Relaxed structures from a DFT study of C on O's site in a stack of monoclinic HfO2(010) between W(110) electrodes

They can include metastable forms and reference structures, such as a clean host or a free molecule. Learned potentials proposed many of the starting structures, and made any amorphous part.

A periodic cell (CHf56O111W75), relaxed in r2SCAN:
243
Lattice="10.59 0 0 -1.6816 10.0883 0 0.0803 -0.7164 30.0287" pbc="T T T"
W 5.72 4.892 -0.001
W 0.741 6.174 0.046
W 6.109 7.567 0.027
W 5.523 2.259 0.087
W 8.49 5.531 0.142
W 3.297 6.878 0.094
W 3.182 4.249 0.16
W 4.07 0.472 2.165
W 6.802 1.152 2.156
W 9.51 1.824 2.154
W 1.627 2.486 2.189
W 4.334 3.166 2.241
W 7.051 3.848 2.241
W 9.777 4.498 2.207
W 7.313 6.535 2.221
W -0.563 7.207 2.225
W 2.146 7.887 2.235
W 4.856 8.565 2.184
W 7.589 9.223 2.179
W -0.302 9.897 2.169
W 1.871 5.176 2.252
W 4.627 5.865 2.268
W 8.033 0.146 4.404
W 0.147 0.821 4.422
W 2.849 1.496 4.437
W 5.567 2.149 4.431
W 8.287 2.831 4.421
W 6.093 7.554 4.434
W 8.799 8.218 4.431
W 0.903 8.905 4.445
W 3.627 9.57 4.43
W 0.398 3.503 4.456
W 3.108 4.181 4.488
W 5.831 4.85 4.457
W 8.551 5.529 4.451
W 0.656 6.207 4.47
W 3.366 6.879 4.463
W 6.799 1.161 6.635
W 9.516 1.812 6.643
W 7.049 3.844 6.65
W 4.884 8.567 6.635
W 4.067 0.494 6.67
W 1.613 2.508 6.725
W 4.32 3.175 6.705
W 9.778 4.529 6.707
W 1.856 5.175 6.72
W 4.608 5.876 6.676
W 7.336 6.519 6.671
W -0.576 7.2 6.7
W 2.132 7.888 6.684
W 7.565 9.211 6.664
W -0.309 9.899 6.669
W 3.296 6.901 8.737
W 8.397 2.809 8.8
W 5.87 4.846 8.849
W 3.626 9.583 8.799
W 7.982 0.119 8.906
W 0.013 0.819 8.879
W 2.806 1.531 8.942
W 5.628 2.126 8.884
W 3.158 4.234 8.89
W 6.067 7.519 8.881
W 8.769 8.196 8.931
W 0.792 8.954 8.89
W 8.503 5.485 8.966
W 0.573 6.267 9.012
W 0.425 3.569 9.092
C 9.848 2.171 10.378
O 2.25 3.054 10.384
O 2.579 0.129 10.633
O 4.571 4.743 10.567
O 5.539 7.482 10.849
O 3.552 9.538 10.811
O 7.841 0.052 10.868
O 5.877 2.275 10.963
Hf 7.263 8.548 11.44
Hf 3.993 2.919 11.586
Hf 8.188 3.301 11.558
Hf 1.917 8.676 11.597
Hf 0.887 0.903 11.775
Hf 0.262 5.729 11.963
Hf 6.315 0.55 12.134
Hf 5.514 5.86 12.053
O 1.904 6.863 12.538
O 2.633 1.798 12.645
O 7.233 6.854 12.634
O 9.352 4.43 12.82
O 8.52 9.584 12.792
O 7.851 1.816 12.852
O 4.079 4.411 13.041
O 6.713 4.391 13.021
O 1.338 4.499 13.147
O 0.551 9.416 13.071
O 3.164 9.48 13.212
O 5.132 1.931 13.282
O -0.74 6.881 13.303
O 5.873 9.365 13.261
O 0.066 1.852 13.414
O 4.513 6.864 13.464
Hf 8.981 0.719 14.143
Hf 2.79 5.764 14.095
Hf 8.148 5.766 14.058
Hf 3.547 0.756 14.159
Hf -0.716 8.557 14.509
Hf 0.152 3.514 14.559
Hf 5.413 3.557 14.594
Hf 4.542 8.557 14.655
O 9 2.469 15.241
O 2.791 7.487 15.242
O 8.125 7.519 15.153
O 3.684 2.483 15.273
O 2.351 -0.141 15.613
O 10.336 -0.148 15.617
O 1.572 4.909 15.637
O 6.851 4.909 15.56
O 9.505 4.926 15.597
O 5.004 -0.126 15.739
O 7.687 -0.121 15.674
O 4.204 4.921 15.677
O 6.334 2.437 15.996
O 1.041 2.462 16.035
O 0.167 7.508 16.006
O 5.48 7.503 16.085
Hf 2.76 3.529 16.744
Hf 8.054 3.513 16.691
Hf 1.904 8.567 16.735
Hf 7.228 8.55 16.701
Hf 0.173 5.777 17.134
Hf 1 0.734 17.157
Hf 6.308 0.729 17.178
Hf 5.464 5.779 17.177
O 2.727 1.777 17.823
O 8.031 1.799 17.819
O 1.891 6.837 17.83
O 7.222 6.813 17.794
O 9.329 4.397 18.148
O 4.024 4.405 18.209
O 6.673 4.376 18.241
O 3.188 9.426 18.227
O 8.488 9.437 18.161
O 1.377 4.394 18.278
O 0.536 9.428 18.258
O 5.845 9.422 18.273
O 0.089 1.789 18.635
O 5.38 1.8 18.637
O -0.732 6.82 18.632
O 4.552 6.828 18.657
Hf 3.651 0.748 19.317
Hf 8.937 0.735 19.305
Hf 2.801 5.795 19.33
Hf 8.109 5.759 19.297
Hf 0.089 3.521 19.747
Hf 5.377 3.534 19.749
Hf -0.732 8.543 19.738
Hf 4.559 8.575 19.763
O 3.636 2.492 20.394
O 8.928 2.482 20.38
O 2.826 7.513 20.446
O 8.123 7.493 20.385
O 6.805 4.913 20.746
O 2.372 -0.143 20.767
O 7.654 -0.133 20.765
O 10.305 -0.146 20.841
O 1.514 4.932 20.79
O 5.009 -0.123 20.881
O 4.16 4.907 20.905
O 9.456 4.908 20.873
O 1.001 2.474 21.213
O 6.276 2.462 21.218
O 0.181 7.514 21.236
O 5.488 7.484 21.209
Hf 2.714 3.54 21.915
Hf 7.991 3.526 21.883
Hf 7.199 8.543 21.869
Hf 1.903 8.589 21.921
Hf 1.011 0.716 22.306
Hf 6.252 0.772 22.368
Hf 0.152 5.785 22.36
Hf 5.419 5.797 22.381
O 2.738 1.794 22.946
O 8.016 1.77 22.957
O 7.176 6.846 23.056
O 1.87 6.886 23.087
O 5.817 9.357 23.316
O 1.338 4.385 23.444
O 6.606 4.357 23.354
O 9.273 4.363 23.399
O 8.514 9.345 23.374
O 0.54 9.45 23.436
O 3.179 9.464 23.402
O 3.945 4.447 23.456
O 0.102 1.741 23.769
O -0.716 6.825 23.849
O 5.35 1.87 23.872
O 4.486 6.858 23.853
Hf 8.907 0.624 24.364
Hf 3.584 0.812 24.526
Hf 8.098 5.737 24.463
Hf 2.745 5.804 24.541
Hf -0.01 3.426 24.933
Hf 4.558 8.661 24.907
Hf 5.276 3.596 24.994
Hf -0.651 8.601 25.008
O 7.37 0.142 25.619
O 9.076 2.17 25.622
O 3.469 2.554 25.645
O 6.677 5.005 25.73
O 2.375 -0.106 25.923
O 4.944 -0.027 25.939
O 1.306 4.957 25.921
O 8.596 7.181 25.907
O 3.085 7.417 25.951
O 10.125 -0.394 26.091
O 9.251 4.628 26.13
O 3.951 4.951 26.227
O 5.835 7.607 26.299
O 0.531 7.585 26.414
O 0.844 2.413 26.511
O 6.124 2.677 26.601
Hf 2.436 3.609 27.09
Hf 1.97 8.907 27.16
Hf -0.223 5.961 27.309
Hf 6.408 0.759 27.379
Hf 9.922 1.254 27.379
Hf 7.489 4.095 27.367
Hf 7.494 8.097 27.363
Hf 4.504 6.589 27.49
O 8.232 -0.265 27.91
O 8.198 2.188 27.913
O 4 8.74 27.887
O 8.508 5.992 28.235
O 0.601 4.347 28.336
O 5.989 5.292 28.259
O 4.489 0.853 28.425
O 2.314 2.414 28.765
W 8.137 -0.591 29.941
W 2.975 0.71 29.874
W 8.346 2.209 29.943
W 3.706 8.718 29.888
W 0.299 0.001 29.979
W 0.497 2.715 29.952
W 8.928 7.447 29.964
W 0.998 8.153 29.973

A periodic cell (CHf56O111W75), relaxed in r2SCAN:
243
Lattice="10.59 0 0 -1.6816 10.0883 0 0.0803 -0.7164 30.0287" pbc="T T T"
W 5.809 4.949 0.008
W 6.175 7.617 0.046
W 5.617 2.313 0.103
W 8.574 5.607 0.124
W 0.82 6.221 0.061
W 3.383 6.933 0.12
W 3.271 4.299 0.171
W 4.168 0.529 2.182
W 6.897 1.212 2.164
W 9.602 1.884 2.163
W 1.717 2.543 2.202
W 4.428 3.227 2.248
W 7.152 3.909 2.247
W -0.723 4.561 2.203
W 7.413 6.599 2.227
W -0.474 7.27 2.241
W 4.952 8.625 2.194
W 7.681 9.284 2.195
W -0.207 9.959 2.188
W 1.964 5.233 2.262
W 4.724 5.92 2.282
W 2.238 7.944 2.253
W 8.134 0.213 4.42
W 0.247 0.886 4.435
W 2.951 1.557 4.45
W 5.673 2.215 4.448
W 8.39 2.896 4.434
W 6.197 7.615 4.442
W 8.903 8.286 4.443
W 3.733 9.636 4.436
W 0.5 3.565 4.46
W 3.215 4.242 4.49
W 5.935 4.911 4.46
W 8.65 5.592 4.463
W 0.756 6.263 4.483
W 3.472 6.943 4.477
W 1.006 8.962 4.46
W 1.473 -0.122 6.684
W 4.173 0.557 6.684
W 6.912 1.223 6.651
W 9.631 1.887 6.661
W 1.735 2.58 6.719
W 4.438 3.24 6.714
W 7.167 3.912 6.683
W -0.7 4.588 6.732
W 1.972 5.237 6.727
W 4.715 5.936 6.671
W 7.445 6.595 6.669
W -0.469 7.269 6.727
W 2.255 7.958 6.684
W 4.995 8.638 6.655
W 7.672 9.28 6.67
W 0.151 0.863 8.829
W 8.438 2.882 8.802
W 3.439 6.956 8.766
W 6.191 7.558 8.846
W 3.745 9.657 8.795
W 5.72 2.181 8.925
W 3.285 4.303 8.893
W 5.975 4.905 8.866
W 0.768 6.37 8.931
W 0.918 9.014 8.883
W 8.144 0.232 8.952
W 2.918 1.589 8.955
W 8.636 5.588 9.009
W 8.882 8.251 9.007
W 0.532 3.558 9.127
C 9.489 4.115 10.31
O 2.276 3.179 10.37
O 4.611 4.725 10.57
O 2.726 0.151 10.657
O 5.528 7.469 10.793
O 3.631 9.402 10.799
O 7.908 0.04 10.911
O 5.876 2.323 11.023
Hf 7.267 8.497 11.446
Hf 3.945 2.904 11.607
Hf 7.817 3.417 11.602
Hf 1.944 8.572 11.556
Hf 1.003 0.647 11.883
Hf -0.026 5.524 11.893
Hf 6.297 0.517 12.099
Hf 5.393 5.907 12.052
O 1.739 6.751 12.414
O 2.593 1.76 12.672
O 7.125 6.829 12.676
O 7.84 1.805 12.797
O 8.496 9.457 12.872
O 9.135 4.327 13.008
O 3.937 4.398 13.038
O 6.534 4.405 13.027
O 0.505 9.334 13.027
O 1.165 4.427 13.092
O 3.115 9.465 13.179
O -0.011 1.793 13.289
O 5.091 1.903 13.29
O -0.839 6.783 13.32
O 5.805 9.348 13.268
O 4.337 6.883 13.409
Hf 2.613 5.745 14.012
Hf 8.921 0.674 14.117
Hf 8.036 5.738 14.116
Hf 3.52 0.705 14.171
Hf 0.033 3.453 14.522
Hf -0.792 8.473 14.511
Hf 5.299 3.527 14.617
Hf 4.458 8.528 14.65
O 8.933 2.387 15.247
O 2.672 7.465 15.192
O 8.067 7.477 15.198
O 3.624 2.427 15.283
O 2.282 -0.203 15.578
O 10.27 -0.191 15.61
O 1.464 4.859 15.586
O 6.753 4.86 15.573
O 9.405 4.861 15.645
O 4.933 -0.165 15.728
O 7.616 -0.16 15.674
O 4.099 4.889 15.676
O 0.977 2.404 15.989
O 6.264 2.4 15.992
O 0.09 7.452 16.021
O 5.401 7.455 16.058
Hf 2.67 3.503 16.722
Hf 7.986 3.464 16.696
Hf 1.828 8.513 16.73
Hf 7.15 8.526 16.711
Hf 0.934 0.696 17.136
Hf 0.095 5.719 17.133
Hf 6.246 0.691 17.172
Hf 5.385 5.736 17.171
O 2.662 1.743 17.804
O 7.965 1.757 17.823
O 1.837 6.781 17.81
O 7.143 6.777 17.795
O 6.607 4.336 18.232
O 9.259 4.348 18.169
O 3.957 4.362 18.2
O 0.472 9.389 18.239
O 3.126 9.387 18.212
O 8.426 9.4 18.157
O 1.311 4.346 18.256
O 5.782 9.384 18.27
O 0.031 1.753 18.619
O 5.321 1.76 18.631
O -0.789 6.776 18.63
O 4.491 6.792 18.651
Hf 3.59 0.717 19.298
Hf 8.886 0.699 19.303
Hf 8.045 5.728 19.29
Hf 2.746 5.755 19.319
Hf 0.034 3.48 19.744
Hf 5.326 3.493 19.744
Hf -0.783 8.505 19.734
Hf 4.501 8.538 19.758
O 8.886 2.442 20.38
O 3.584 2.455 20.382
O 2.77 7.478 20.428
O 8.07 7.466 20.372
O 6.755 4.877 20.736
O 2.324 -0.178 20.753
O 7.606 -0.166 20.76
O 10.261 -0.177 20.836
O 1.468 4.889 20.773
O 4.961 -0.158 20.875
O 4.112 4.871 20.898
O 9.406 4.872 20.877
O 0.958 2.439 21.21
O 6.237 2.425 21.209
O 0.138 7.479 21.23
O 5.434 7.459 21.206
Hf 2.676 3.503 21.912
Hf 7.953 3.494 21.882
Hf 7.159 8.519 21.865
Hf 1.864 8.558 21.912
Hf 0.976 0.687 22.302
Hf 0.124 5.743 22.348
Hf 6.225 0.732 22.357
Hf 5.38 5.765 22.365
O 2.716 1.757 22.938
O 7.992 1.736 22.951
O 7.154 6.799 23.005
O 1.86 6.846 23.067
O 6.568 4.321 23.334
O 5.793 9.328 23.318
O 9.249 4.322 23.406
O 1.315 4.353 23.436
O 8.485 9.326 23.364
O 0.511 9.417 23.42
O 3.152 9.426 23.398
O 3.919 4.413 23.451
O 0.093 1.719 23.782
O -0.71 6.779 23.844
O 5.337 1.829 23.866
O 4.476 6.825 23.864
Hf 8.892 0.615 24.372
Hf 8.066 5.722 24.436
Hf 3.57 0.772 24.518
Hf 2.728 5.776 24.531
Hf -0.029 3.412 24.944
Hf 4.542 8.635 24.911
Hf 5.268 3.562 24.977
Hf -0.685 8.564 24.979
O 7.362 0.114 25.617
O 9.057 2.172 25.625
O 3.473 2.515 25.633
O 6.671 4.962 25.708
O 8.43 7.253 25.728
O 2.372 -0.162 25.913
O 4.927 -0.057 25.948
O 1.313 4.926 25.914
O 3.051 7.382 25.957
O 10.138 -0.383 26.098
O 9.245 4.655 26.191
O 3.957 4.923 26.23
O 5.801 7.602 26.317
O 0.451 7.543 26.442
O 0.846 2.4 26.517
O 6.135 2.653 26.594
Hf 2.462 3.58 27.076
Hf 1.95 8.848 27.147
Hf 7.499 8.096 27.318
Hf 6.421 0.733 27.384
Hf 9.939 1.239 27.409
Hf 7.478 4.056 27.351
Hf -0.162 5.898 27.39
Hf 4.504 6.561 27.507
O 8.248 -0.259 27.91
O 8.22 2.185 27.925
O 3.998 8.732 27.886
O 6.073 5.354 28.242
O 8.574 6.331 28.177
O 0.737 4.316 28.357
O 4.578 0.902 28.468
O 2.414 2.433 28.778
W 8.213 -0.545 29.934
W 3.059 0.757 29.895
W 8.431 2.272 29.947
W 3.776 8.769 29.889
W 0.368 0.065 29.998
W 0.577 2.771 29.951
W 9.012 7.523 29.982
W 1.075 8.198 30.008

A periodic cell (CHf56O111W75), relaxed in r2SCAN:
243
Lattice="10.59 0 0 -1.6816 10.0883 0 0.0803 -0.7164 30.0287" pbc="T T T"
W 5.811 5.008 0.014
W 5.625 2.376 0.108
W 8.578 5.67 0.122
W 0.819 6.278 0.063
W 3.385 6.997 0.136
W 6.169 7.676 0.058
W 3.271 4.36 0.177
W 4.162 0.596 2.194
W 6.893 1.28 2.17
W 9.597 1.952 2.175
W 1.712 2.611 2.213
W 4.423 3.294 2.25
W -0.726 4.632 2.205
W 7.41 6.671 2.23
W -0.478 7.343 2.249
W 4.948 8.696 2.201
W 7.676 9.354 2.206
W -0.214 10.027 2.204
W 7.15 3.98 2.25
W 1.958 5.301 2.268
W 4.718 5.991 2.291
W 2.231 8.012 2.266
W 8.13 0.287 4.435
W 8.386 2.97 4.437
W 3.727 9.71 4.448
W 0.237 0.961 4.455
W 2.942 1.63 4.46
W 5.665 2.288 4.453
W 0.495 3.639 4.465
W 3.202 4.318 4.497
W 5.924 4.988 4.456
W 8.647 5.671 4.468
W 0.749 6.344 4.491
W 3.465 7.022 4.483
W 6.192 7.692 4.453
W 8.895 8.366 4.456
W 0.999 9.041 4.479
W 1.467 -0.039 6.705
W 4.161 0.64 6.702
W 6.9 1.305 6.655
W 9.618 1.978 6.696
W 1.704 2.666 6.732
W 4.413 3.316 6.705
W 7.143 3.996 6.657
W -0.717 4.682 6.725
W 1.963 5.331 6.728
W 4.706 6.02 6.684
W 7.435 6.691 6.662
W -0.479 7.359 6.741
W 2.248 8.045 6.704
W 4.989 8.721 6.667
W 7.669 9.377 6.708
W 8.35 3.036 8.796
W 5.945 4.973 8.784
W 3.443 7.033 8.799
W 3.784 9.715 8.808
W 0.121 0.994 8.943
W 2.854 1.676 8.941
W 5.686 2.249 8.924
W 3.268 4.39 8.919
W 0.784 6.457 8.938
W 6.211 7.655 8.872
W 0.905 9.11 8.92
W 8.126 0.347 8.977
W 8.65 5.681 8.996
W 8.884 8.368 9.031
W 0.529 3.67 9.097
C 9.427 4.235 10.283
O 2.242 3.276 10.376
O 4.712 4.662 10.554
O 2.871 0.223 10.693
O 5.538 7.479 10.81
O 3.724 9.391 10.806
O 5.619 2.107 10.928
O 8.068 0.384 11.047
Hf 8.993 2.441 11.536
Hf 2.023 8.542 11.543
Hf 7.204 8.554 11.493
Hf 3.867 2.878 11.625
Hf 1.069 0.519 11.796
Hf -0.005 5.504 11.884
Hf 5.456 5.839 12.064
Hf 6.255 0.596 12.166
O 1.774 6.72 12.391
O 7.214 6.792 12.582
O 2.503 1.735 12.73
O 8.52 9.412 12.926
O -0.176 1.813 12.994
O 7.706 1.809 13.05
O 9.228 4.187 12.977
O 3.941 4.367 13.024
O 0.546 9.236 13.009
O 1.209 4.393 13.072
O 6.5 4.473 13.179
O 5.818 9.271 13.223
O 3.131 9.462 13.19
O 5.031 1.902 13.287
O -0.82 6.701 13.305
O 4.359 6.845 13.375
Hf 8.044 5.611 14.038
Hf 2.638 5.704 13.986
Hf 8.881 0.575 14.186
Hf 3.505 0.675 14.182
Hf 0.06 3.441 14.503
Hf -0.793 8.394 14.484
Hf 5.356 3.504 14.615
Hf 4.465 8.465 14.635
O 2.69 7.417 15.178
O 8.061 7.39 15.163
O 9.047 2.286 15.305
O 3.673 2.365 15.319
O 2.284 -0.267 15.569
O 10.28 -0.269 15.612
O 1.481 4.803 15.569
O 6.813 4.807 15.647
O 9.448 4.785 15.61
O 4.942 -0.223 15.729
O 7.617 -0.235 15.662
O 4.128 4.846 15.665
O 1.043 2.308 15.891
O 6.32 2.331 15.967
O 0.101 7.392 16.008
O 5.411 7.395 16.053
Hf 8.021 3.396 16.687
Hf 2.691 3.451 16.698
Hf 7.171 8.433 16.696
Hf 1.835 8.466 16.715
Hf 0.94 0.648 17.12
Hf 0.105 5.674 17.125
Hf 6.243 0.645 17.173
Hf 5.407 5.673 17.167
O 2.645 1.706 17.811
O 7.952 1.704 17.837
O 1.845 6.733 17.797
O 7.152 6.728 17.806
O 1.317 4.296 18.241
O 3.967 4.314 18.191
O 9.269 4.309 18.157
O 0.472 9.345 18.227
O 3.12 9.343 18.212
O 8.427 9.349 18.153
O 6.624 4.28 18.255
O 5.781 9.331 18.258
O 0.02 1.719 18.583
O 5.31 1.721 18.616
O -0.781 6.731 18.625
O 4.499 6.742 18.649
Hf 8.887 0.648 19.291
Hf 3.586 0.677 19.289
Hf 2.754 5.711 19.305
Hf 8.053 5.677 19.294
Hf 0.038 3.436 19.729
Hf 5.33 3.453 19.739
Hf -0.784 8.463 19.722
Hf 4.501 8.493 19.744
O 3.588 2.413 20.383
O 8.894 2.397 20.376
O 2.767 7.435 20.418
O 8.072 7.424 20.371
O 2.321 -0.216 20.745
O 6.756 4.843 20.746
O 7.605 -0.205 20.753
O 10.263 -0.217 20.831
O 1.469 4.851 20.762
O 4.961 -0.199 20.87
O 4.115 4.831 20.893
O 9.411 4.828 20.871
O 0.962 2.398 21.195
O 6.245 2.383 21.2
O 0.137 7.442 21.227
O 5.431 7.425 21.204
Hf 2.675 3.47 21.9
Hf 7.957 3.455 21.875
Hf 1.863 8.523 21.898
Hf 7.157 8.485 21.857
Hf 0.972 0.654 22.296
Hf 6.223 0.694 22.348
Hf 0.122 5.71 22.341
Hf 5.378 5.732 22.358
O 2.71 1.727 22.933
O 7.99 1.702 22.948
O 7.15 6.766 22.997
O 1.857 6.816 23.059
O 6.564 4.287 23.33
O 5.79 9.297 23.317
O 1.312 4.321 23.427
O 9.244 4.293 23.405
O 3.915 4.387 23.447
O 8.479 9.301 23.363
O 0.507 9.385 23.412
O 3.144 9.398 23.396
O 0.093 1.693 23.781
O -0.711 6.745 23.846
O 5.332 1.8 23.859
O 4.473 6.799 23.864
Hf 8.888 0.591 24.373
Hf 8.055 5.696 24.43
Hf 3.562 0.746 24.51
Hf 2.723 5.753 24.523
Hf -0.039 3.389 24.936
Hf 4.53 8.614 24.906
Hf 5.26 3.536 24.961
Hf -0.699 8.54 24.965
O 7.349 0.096 25.612
O 9.049 2.155 25.62
O 3.464 2.496 25.621
O 6.653 4.944 25.699
O 8.388 7.254 25.695
O 2.359 -0.185 25.904
O 1.299 4.91 25.901
O 4.912 -0.073 25.951
O 3.036 7.364 25.956
O 10.134 -0.391 26.103
O 9.223 4.647 26.207
O 3.949 4.909 26.233
O 5.778 7.597 26.324
O 0.427 7.522 26.441
O 0.837 2.394 26.523
O 6.121 2.637 26.593
Hf 2.458 3.57 27.059
Hf 1.928 8.822 27.138
Hf 7.481 8.108 27.299
Hf 6.411 0.722 27.38
Hf 9.93 1.238 27.421
Hf 7.446 4.045 27.35
Hf -0.179 5.88 27.391
Hf 4.486 6.552 27.514
O 8.243 -0.238 27.908
O 8.22 2.202 27.93
O 3.98 8.735 27.888
O 6.093 5.403 28.236
O 8.595 6.443 28.179
O 0.768 4.343 28.363
O 4.595 0.927 28.497
O 2.426 2.475 28.788
W 8.212 -0.493 29.939
W 3.061 0.811 29.91
W 3.769 8.835 29.889
W 0.368 0.129 30.015
W 8.437 2.331 29.951
W 0.576 2.831 29.956
W 9.013 7.587 29.986
W 1.068 8.255 30.023

A periodic cell (CHf56O111W75), relaxed in r2SCAN:
243
Lattice="10.59 0 0 -1.6816 10.0883 0 0.0803 -0.7164 30.0287" pbc="T T T"
W 0.724 6.133 0.039
W 6.101 7.527 0.015
W 5.505 2.215 0.078
W 8.48 5.483 0.143
W 3.276 6.837 0.076
W 3.167 4.205 0.153
W 6.789 1.104 2.148
W 9.498 1.774 2.146
W 4.055 0.42 2.156
W 1.609 2.437 2.184
W 4.316 3.117 2.227
W 7.039 3.799 2.228
W 9.764 4.449 2.202
W 1.857 5.131 2.242
W 7.301 6.491 2.215
W -0.577 7.158 2.222
W 2.129 7.838 2.227
W 4.842 8.518 2.172
W 7.575 9.172 2.174
W -0.316 9.849 2.159
W 4.614 5.82 2.254
W 8.018 0.093 4.395
W 0.128 0.766 4.422
W 2.832 1.439 4.425
W 5.549 2.094 4.414
W 8.277 2.779 4.41
W 0.382 3.448 4.439
W 5.812 4.8 4.429
W 8.534 5.478 4.445
W 6.081 7.504 4.429
W 8.787 8.173 4.427
W 0.887 8.85 4.446
W 3.61 9.514 4.414
W 3.093 4.134 4.465
W 0.637 6.154 4.468
W 3.354 6.831 4.455
W 6.77 1.091 6.596
W 7.031 3.781 6.623
W 7.315 6.463 6.648
W 4.878 8.517 6.637
W 4.045 0.433 6.664
W 9.505 1.751 6.651
W 1.592 2.452 6.683
W 4.3 3.12 6.667
W 9.758 4.471 6.71
W 1.845 5.115 6.702
W 4.595 5.824 6.659
W -0.592 7.148 6.716
W 2.123 7.832 6.68
W 7.555 9.155 6.67
W -0.323 9.838 6.687
W 8.162 2.795 8.73
W 3.3 6.831 8.742
W 5.54 2.075 8.842
W 5.826 4.779 8.845
W 3.639 9.496 8.788
W 7.99 0.138 8.904
W 0.001 0.778 8.922
W 2.753 1.449 8.904
W 3.155 4.171 8.854
W 6.095 7.434 8.896
W 8.74 8.156 8.928
W 0.789 8.885 8.928
W 0.401 3.391 9
W 8.526 5.422 8.996
W 0.647 6.205 8.964
C -0.446 4.846 10.275
O 2.214 3.06 10.364
O 2.754 0.17 10.65
O 4.606 4.73 10.59
O 5.61 7.475 10.844
O 3.688 9.426 10.798
O 7.883 0.048 10.867
O 5.438 2.069 10.864
Hf 7.3 8.567 11.44
Hf 9.153 3.045 11.492
Hf 3.853 2.997 11.643
Hf 2.034 8.663 11.584
Hf 1.063 0.699 11.819
Hf 6.322 0.66 12.057
Hf 0.253 5.816 12.07
Hf 5.547 5.862 12.091
O 1.98 6.889 12.539
O 7.268 6.89 12.641
O 7.913 1.9 12.676
O 2.592 1.819 12.753
O 8.561 9.601 12.88
O -0.079 2.077 12.954
O 9.385 4.47 12.996
O 4.069 4.453 13.077
O 0.592 9.402 13.061
O 1.381 4.546 13.169
O 6.654 4.53 13.199
O 3.211 9.559 13.186
O 5.174 1.999 13.319
O 5.884 9.447 13.253
O -0.764 6.945 13.371
O 4.543 6.913 13.465
Hf 8.934 0.756 14.085
Hf 2.824 5.808 14.124
Hf 8.123 5.788 14.098
Hf 3.617 0.786 14.204
Hf 0.159 3.584 14.543
Hf 5.444 3.606 14.624
Hf -0.717 8.595 14.551
Hf 4.568 8.61 14.642
O 9.041 2.48 15.189
O 2.803 7.545 15.236
O 8.134 7.555 15.207
O 3.727 2.5 15.321
O 2.371 -0.12 15.614
O 10.334 -0.071 15.591
O 1.575 4.935 15.647
O 9.537 4.928 15.637
O 5.022 -0.09 15.743
O 7.698 -0.078 15.656
O 6.889 4.949 15.668
O 4.212 4.968 15.694
O 1.073 2.45 15.943
O 6.388 2.46 15.997
O 0.177 7.537 16.04
O 5.482 7.544 16.09
Hf 8.093 3.525 16.697
Hf 2.769 3.557 16.745
Hf 1.916 8.588 16.748
Hf 7.226 8.591 16.709
Hf 1.005 0.767 17.149
Hf 6.322 0.765 17.185
Hf 0.184 5.803 17.158
Hf 5.487 5.812 17.193
O 2.714 1.814 17.833
O 8.05 1.818 17.825
O 1.909 6.858 17.839
O 7.218 6.864 17.83
O 4.038 4.427 18.213
O 9.34 4.421 18.169
O 3.195 9.453 18.232
O 8.501 9.466 18.156
O 1.387 4.411 18.281
O 6.694 4.398 18.267
O 0.541 9.46 18.258
O 5.847 9.457 18.276
O 0.088 1.827 18.614
O 5.379 1.83 18.63
O -0.724 6.843 18.646
O 4.558 6.854 18.67
Hf 3.653 0.774 19.318
Hf 8.95 0.754 19.313
Hf 2.816 5.812 19.339
Hf 8.113 5.782 19.307
Hf -0.722 8.568 19.743
Hf 0.097 3.544 19.754
Hf 5.388 3.559 19.754
Hf 4.565 8.598 19.769
O 3.646 2.511 20.4
O 8.942 2.497 20.39
O 8.138 7.514 20.4
O 2.835 7.532 20.454
O 2.38 -0.125 20.769
O 7.664 -0.117 20.767
O 10.314 -0.123 20.839
O 1.521 4.949 20.794
O 6.813 4.937 20.762
O 5.013 -0.1 20.881
O 4.167 4.926 20.908
O 9.462 4.926 20.879
O 1.011 2.486 21.209
O 6.285 2.478 21.215
O 0.188 7.533 21.239
O 5.495 7.501 21.214
Hf 7.998 3.541 21.887
Hf 2.72 3.554 21.917
Hf 1.909 8.605 21.924
Hf 7.205 8.557 21.874
Hf 1.016 0.73 22.309
Hf 6.255 0.789 22.37
Hf 0.155 5.805 22.364
Hf 5.427 5.812 22.385
O 2.739 1.809 22.952
O 8.016 1.785 22.962
O 1.87 6.902 23.094
O 7.176 6.863 23.07
O 5.818 9.373 23.315
O 1.34 4.4 23.445
O 6.611 4.37 23.361
O 9.277 4.377 23.399
O 8.518 9.358 23.374
O 0.543 9.464 23.439
O 3.184 9.476 23.401
O 3.948 4.457 23.457
O 0.098 1.755 23.762
O 5.349 1.882 23.87
O -0.719 6.839 23.852
O 4.485 6.869 23.851
Hf 8.907 0.633 24.361
Hf 3.587 0.822 24.528
Hf 8.1 5.742 24.468
Hf 2.747 5.813 24.543
Hf -0.007 3.436 24.931
Hf 4.562 8.667 24.905
Hf 5.275 3.605 24.998
Hf -0.644 8.609 25.014
O 7.377 0.145 25.621
O 9.078 2.176 25.622
O 3.469 2.56 25.649
O 6.679 5.009 25.738
O 2.379 -0.098 25.925
O 4.95 -0.025 25.933
O 1.307 4.963 25.925
O 8.618 7.172 25.933
O 3.09 7.421 25.948
O 10.127 -0.394 26.09
O 9.252 4.629 26.115
O 3.95 4.953 26.224
O 5.841 7.605 26.29
O 0.54 7.592 26.412
O 0.845 2.413 26.501
O 6.121 2.675 26.597
Hf 2.431 3.611 27.096
Hf 1.978 8.914 27.16
Hf -0.227 5.965 27.299
Hf 6.406 0.758 27.376
Hf 9.925 1.257 27.37
Hf 7.495 4.087 27.365
Hf 7.493 8.099 27.364
Hf 4.51 6.588 27.482
O 8.225 -0.276 27.911
O 8.192 2.171 27.907
O 4.002 8.731 27.888
O 8.512 5.926 28.248
O 0.572 4.329 28.328
O 5.981 5.269 28.262
O 4.465 0.825 28.404
O 2.295 2.38 28.75
W 8.126 -0.631 29.938
W 2.963 0.674 29.857
W 8.334 2.164 29.938
W 0.49 2.665 29.948
W 3.688 8.675 29.888
W 0.285 -0.046 29.972
W 5.787 4.133 30.019
W 8.912 7.403 29.953
W 0.983 8.109 29.962
